Relaxed structures from a DFT study of Al on Hf's site next to interstitial H in HfZrO4 (Pc); polar orthorhombic phase, Hf and Zr in alternate (001) planes

They can include metastable forms, forms that only their symmetry keeps from distorting, and reference structures, such as a clean host or a free molecule. Many lattices were held, and may come from another functional. Learned potentials proposed many of the starting structures, and made any amorphous part.

A supercell with the defect (1 Al, 1 H, 15 Hf, 64 O and 16 Zr atoms), relaxed in r2SCAN:
97
Lattice="10.5309 0 -0.0159 -0.0154 5.0511 10.1562 5.2654 -10.1022 -0.008" pbc="T T T"
Hf 10.685 -8.928 0.001
Hf 13.348 -6.214 -0.02
Hf 5.437 -3.873 0.002
Hf 10.645 -3.885 0.042
Hf 8.073 -1.177 -0.01
Al 3.134 -1.188 0.26
O 1.572 -0.239 1.113
O 11.965 -5.236 1.24
O 9.371 0.158 1.246
O 6.7 -5.257 1.254
O 4.074 -4.88 1.259
O 9.327 -4.889 1.262
O 6.739 -0.185 1.265
O 4.129 0.115 1.283
O 5.967 -7.985 1.819
O 11.228 -7.95 1.804
O 8.607 -7.256 1.778
O 13.862 -7.232 1.78
O 5.978 -2.907 1.822
O 11.214 -2.918 1.827
O 3.357 -2.179 1.846
O 8.62 -2.199 1.771
Zr 5.123 -6.261 2.531
Zr 10.383 -6.262 2.541
Zr 7.749 -3.878 2.532
Zr 13.023 -3.861 2.529
Zr 10.409 -1.198 2.507
Zr 2.494 1.124 2.48
Zr 7.764 1.176 2.543
Zr 5.163 -1.209 2.581
O 6.498 -5.248 3.79
O 11.752 -5.243 3.805
O 3.865 -4.871 3.8
O 9.123 -4.87 3.822
O 1.242 -0.2 3.777
O 6.512 -0.182 3.83
O 3.872 0.19 3.821
O 9.142 0.184 3.81
O 7.174 -7.926 4.349
O 12.429 -7.905 4.347
O 7.172 -2.848 4.331
O 9.808 -2.195 4.343
O 9.81 -7.243 4.352
O 15.064 -7.236 4.358
O 12.439 -2.875 4.366
O 4.543 -2.188 4.383
Hf 13.302 -6.204 5.046
Hf 10.71 1.175 5.048
Hf 8.061 -6.24 5.058
Hf 5.451 -3.884 5.055
Hf 10.685 -3.89 5.076
Hf 2.806 -1.18 5.065
Hf 8.085 -1.183 5.088
Hf 5.435 1.176 5.082
O 6.664 -5.246 6.282
O 11.92 -5.238 6.334
O 14.539 -4.819 6.289
O 6.678 -0.176 6.333
O 11.943 -0.186 6.305
O 4.034 0.193 6.34
O 9.318 0.198 6.337
O 9.297 -4.859 6.372
O 5.946 -2.866 6.844
O 11.186 -2.865 6.869
O 8.571 -2.163 6.899
O 3.291 -2.144 6.902
O 0.683 2.177 6.9
O 5.903 2.164 6.921
O 3.301 2.876 6.875
O 8.529 2.895 6.862
Zr 15.561 -6.198 7.509
Zr 12.955 -3.849 7.599
Zr 5.1 -1.203 7.609
Zr 10.347 -1.172 7.617
Zr 2.475 1.18 7.562
Zr 7.708 1.189 7.609
Zr 10.301 -6.24 7.679
Zr 7.712 -3.922 7.651
O 6.278 -5.122 8.736
O 11.683 -5.202 8.896
O 14.279 -4.874 8.87
O 6.456 -0.18 8.888
O 11.731 -0.035 8.887
O 3.81 0.238 8.904
O 9.083 0.189 8.904
O 8.982 -4.953 8.985
H 1.314 3.234 9.327
O 7.142 -2.841 9.423
O 12.385 -2.802 9.406
O 4.52 -2.19 9.428
O 9.788 -2.196 9.418
O 7.165 2.2 9.43
O 9.837 2.859 9.406
O 1.961 2.532 9.533
O 4.538 2.892 9.556
Hf 5.431 -3.901 10.13
Hf 8.04 -1.189 10.138

A supercell with the defect (1 Al, 1 H, 15 Hf, 64 O and 16 Zr atoms), relaxed in HSE06:
97
Lattice="10.5309 0 -0.0159 -0.0154 5.0511 10.1562 5.2654 -10.1022 -0.008" pbc="T T T"
Hf 10.687 -8.919 0.009
Hf 8.055 -6.247 -0.008
Hf 13.351 -6.219 -0.007
Hf 5.438 -3.869 0.013
Hf 8.076 -1.182 0.002
Hf 10.642 -3.883 0.054
Al 3.139 -1.188 0.262
O 1.586 -0.22 1.12
O 11.978 -5.223 1.244
O 6.714 -5.246 1.26
O 4.089 -4.893 1.265
O 9.339 -4.901 1.271
O 6.755 -0.173 1.271
O 4.145 0.108 1.289
O 9.387 0.143 1.253
O 5.981 -7.966 1.806
O 11.243 -7.933 1.794
O 8.621 -7.273 1.767
O 13.876 -7.249 1.769
O 5.992 -2.89 1.81
O 11.225 -2.905 1.819
O 3.37 -2.192 1.836
O 8.632 -2.218 1.76
Zr 5.12 -6.265 2.541
Zr 7.745 -3.878 2.543
Zr 13.02 -3.855 2.537
Zr 10.402 -1.207 2.523
Zr 2.492 1.125 2.489
Zr 10.38 -6.268 2.552
Zr 5.16 -1.211 2.588
Zr 7.761 1.178 2.554
O 6.482 -5.236 3.792
O 11.738 -5.233 3.808
O 3.847 -4.883 3.801
O 9.108 -4.883 3.827
O 1.226 -0.188 3.778
O 6.496 -0.17 3.832
O 3.857 0.177 3.823
O 9.125 0.172 3.814
O 7.164 -7.915 4.334
O 12.419 -7.894 4.332
O 9.8 -7.254 4.34
O 15.055 -7.248 4.34
O 12.429 -2.862 4.349
O 7.163 -2.838 4.318
O 9.798 -2.206 4.332
O 4.534 -2.199 4.368
Hf 8.058 -6.246 5.068
Hf 13.299 -6.206 5.053
Hf 5.449 -3.878 5.065
Hf 10.685 -3.887 5.087
Hf 2.805 -1.185 5.073
Hf 8.082 -1.188 5.1
Hf 5.434 1.181 5.093
Hf 10.709 1.18 5.056
O 6.675 -5.235 6.287
O 11.935 -5.22 6.337
O 14.551 -4.832 6.294
O 6.689 -0.163 6.339
O 11.957 -0.172 6.309
O 4.044 0.185 6.348
O 9.33 0.186 6.344
O 9.307 -4.87 6.381
O 5.956 -2.85 6.833
O 8.542 2.88 6.849
O 11.198 -2.847 6.857
O 3.303 -2.158 6.888
O 8.582 -2.177 6.889
O 0.695 2.193 6.886
O 5.916 2.181 6.909
O 3.312 2.861 6.866
Zr 15.558 -6.2 7.517
Zr 12.954 -3.843 7.609
Zr 5.095 -1.206 7.619
Zr 10.343 -1.173 7.625
Zr 2.472 1.181 7.568
Zr 7.706 1.193 7.619
Zr 10.298 -6.242 7.689
Zr 7.709 -3.921 7.657
O 6.262 -5.107 8.732
O 11.666 -5.185 8.895
O 14.262 -4.89 8.87
O 6.439 -0.167 8.89
O 11.713 -0.018 8.885
O 3.794 0.224 8.906
O 9.067 0.176 8.907
O 8.972 -4.96 8.983
H 1.312 3.242 9.329
O 7.136 -2.831 9.408
O 12.38 -2.788 9.392
O 4.513 -2.202 9.413
O 9.782 -2.203 9.406
O 7.16 2.211 9.417
O 9.835 2.849 9.393
O 1.958 2.541 9.524
O 4.537 2.881 9.538
Hf 5.436 -3.897 10.14

A supercell with the defect (1 Al, 1 H, 15 Hf, 64 O and 16 Zr atoms), relaxed in PBEsol:
97
Lattice="10.5309 0 -0.0159 -0.0154 5.0511 10.1562 5.2654 -10.1022 -0.008" pbc="T T T"
Hf 10.685 -8.929 -0.001
Hf 13.348 -6.216 -0.02
Hf 5.438 -3.875 0.002
Hf 10.647 -3.877 0.04
Hf 8.073 -1.177 -0.012
Al 3.132 -1.192 0.259
O 1.561 -0.239 1.13
O 11.964 -5.235 1.248
O 6.7 -5.257 1.261
O 4.073 -4.882 1.267
O 9.326 -4.888 1.268
O 6.735 -0.186 1.273
O 4.125 0.12 1.294
O 9.365 0.16 1.253
O 5.969 -7.981 1.815
O 11.232 -7.945 1.8
O 8.61 -7.257 1.778
O 13.865 -7.235 1.78
O 5.981 -2.903 1.82
O 11.218 -2.913 1.827
O 3.362 -2.187 1.849
O 8.624 -2.201 1.769
Zr 5.12 -6.259 2.53
Zr 10.38 -6.259 2.536
Zr 7.746 -3.879 2.53
Zr 13.018 -3.865 2.53
Zr 10.406 -1.194 2.507
Zr 2.49 1.127 2.483
Zr 7.759 1.175 2.541
Zr 5.16 -1.208 2.584
O 6.496 -5.249 3.793
O 11.749 -5.244 3.809
O 3.864 -4.871 3.803
O 9.121 -4.869 3.824
O 1.239 -0.199 3.784
O 6.509 -0.182 3.834
O 3.868 0.19 3.825
O 9.138 0.185 3.813
O 7.173 -7.927 4.342
O 12.429 -7.908 4.341
O 9.809 -7.24 4.346
O 7.172 -2.851 4.327
O 9.809 -2.192 4.338
O 15.064 -7.234 4.353
O 12.439 -2.878 4.363
O 4.545 -2.184 4.383
Hf 13.302 -6.205 5.044
Hf 10.71 1.176 5.049
Hf 8.062 -6.24 5.057
Hf 5.452 -3.885 5.055
Hf 10.685 -3.889 5.075
Hf 2.806 -1.18 5.066
Hf 8.086 -1.183 5.087
Hf 5.434 1.177 5.082
O 6.661 -5.245 6.291
O 11.917 -5.239 6.341
O 14.535 -4.819 6.294
O 6.675 -0.179 6.341
O 11.941 -0.185 6.315
O 4.032 0.193 6.349
O 9.316 0.197 6.344
O 9.295 -4.859 6.377
O 5.948 -2.868 6.849
O 11.189 -2.862 6.868
O 8.574 -2.169 6.898
O 3.295 -2.147 6.901
O 0.686 2.181 6.898
O 5.906 2.166 6.919
O 3.305 2.875 6.874
O 8.531 2.89 6.859
Zr 15.554 -6.198 7.507
Zr 7.71 -3.924 7.648
Zr 12.951 -3.85 7.597
Zr 5.096 -1.202 7.609
Zr 10.344 -1.17 7.617
Zr 2.472 1.179 7.564
Zr 7.703 1.186 7.609
Zr 10.301 -6.236 7.675
O 6.29 -5.146 8.749
O 11.689 -5.206 8.899
O 14.285 -4.871 8.872
O 6.455 -0.184 8.892
O 11.731 -0.037 8.892
O 3.809 0.235 8.907
O 9.081 0.189 8.905
O 8.992 -4.946 8.984
H 1.327 3.266 9.284
O 7.144 -2.85 9.42
O 12.386 -2.807 9.402
O 4.522 -2.189 9.425
O 9.79 -2.191 9.416
O 7.165 2.194 9.427
O 9.83 2.862 9.397
O 1.949 2.523 9.519
O 4.54 2.89 9.543
Hf 5.431 -3.904 10.129
Hf 8.042 -1.19 10.137

A supercell with the defect (1 Al, 1 H, 15 Hf, 64 O and 16 Zr atoms), relaxed in RPBE:
97
Lattice="10.5309 0 -0.0159 -0.0154 5.0511 10.1562 5.2654 -10.1022 -0.008" pbc="T T T"
Hf 10.683 -8.934 -0.014
Hf 5.433 -3.873 -0.008
Hf 10.648 -3.878 0.028
Al 3.12 -1.187 0.261
O 1.548 -0.258 1.121
O 11.948 -5.248 1.238
O 9.349 0.174 1.241
O 6.68 -5.27 1.25
O 4.054 -4.867 1.258
O 9.31 -4.874 1.255
O 6.716 -0.2 1.262
O 4.104 0.131 1.282
O 5.951 -8.001 1.838
O 11.214 -7.963 1.82
O 8.59 -7.24 1.802
O 13.847 -7.22 1.802
O 5.962 -2.919 1.844
O 11.203 -2.928 1.844
O 8.606 -2.182 1.793
O 3.341 -2.171 1.866
Zr 5.117 -6.26 2.518
Zr 10.378 -6.258 2.524
Zr 7.745 -3.881 2.52
Zr 13.018 -3.871 2.523
Zr 10.41 -1.188 2.49
Zr 2.489 1.124 2.477
Zr 7.759 1.168 2.529
Zr 5.157 -1.204 2.569
O 6.508 -5.267 3.781
O 11.76 -5.259 3.795
O 3.876 -4.858 3.792
O 9.133 -4.855 3.81
O 1.253 -0.217 3.772
O 6.523 -0.201 3.82
O 3.881 0.205 3.812
O 9.153 0.199 3.798
O 7.194 -2.874 4.349
O 9.829 -7.222 4.364
O 15.083 -7.214 4.375
O 12.46 -2.9 4.385
O 4.564 -2.165 4.4
O 9.831 -2.172 4.356
O 1.928 2.153 4.372
O 7.185 2.172 4.37
Hf 8.063 -6.238 5.047
Hf 13.302 -6.206 5.039
Hf 5.452 -3.887 5.044
Hf 10.709 1.173 5.041
Hf 10.685 -3.89 5.066
Hf 2.806 -1.179 5.057
Hf 8.089 -1.183 5.077
Hf 5.435 1.174 5.072
O 6.65 -5.258 6.282
O 11.902 -5.256 6.333
O 14.524 -4.806 6.286
O 6.663 -0.191 6.33
O 11.927 -0.2 6.307
O 4.021 0.203 6.336
O 9.302 0.21 6.334
O 9.284 -4.849 6.367
O 5.935 -2.882 6.869
O 11.174 -2.878 6.891
O 8.562 -2.154 6.919
O 3.279 -2.132 6.924
O 0.671 2.166 6.92
O 5.892 2.152 6.941
O 3.29 2.889 6.891
O 8.517 2.906 6.884
Zr 15.561 -6.194 7.501
Zr 7.713 -3.925 7.639
Zr 12.953 -3.854 7.586
Zr 5.096 -1.201 7.6
Zr 10.346 -1.166 7.609
Zr 2.473 1.179 7.553
Zr 7.705 1.184 7.599
Zr 10.3 -6.237 7.668
O 6.313 -5.166 8.747
O 11.704 -5.224 8.887
O 14.302 -4.854 8.861
O 6.466 -0.197 8.879
O 11.746 -0.052 8.884
O 9.094 0.205 8.892
O 3.819 0.254 8.896
O 9.001 -4.932 8.976
H 1.347 3.241 9.276
O 7.161 -2.867 9.438
O 12.403 -2.829 9.42
O 4.54 -2.17 9.446
O 9.808 -2.171 9.436
O 7.177 2.177 9.447
O 9.838 2.878 9.416
O 1.961 2.511 9.531
O 4.544 2.912 9.568
Hf 5.433 -3.909 10.117
Hf 8.039 -1.186 10.128
Hf 13.329 -1.164 10.125
Hf 8.056 3.876 10.133
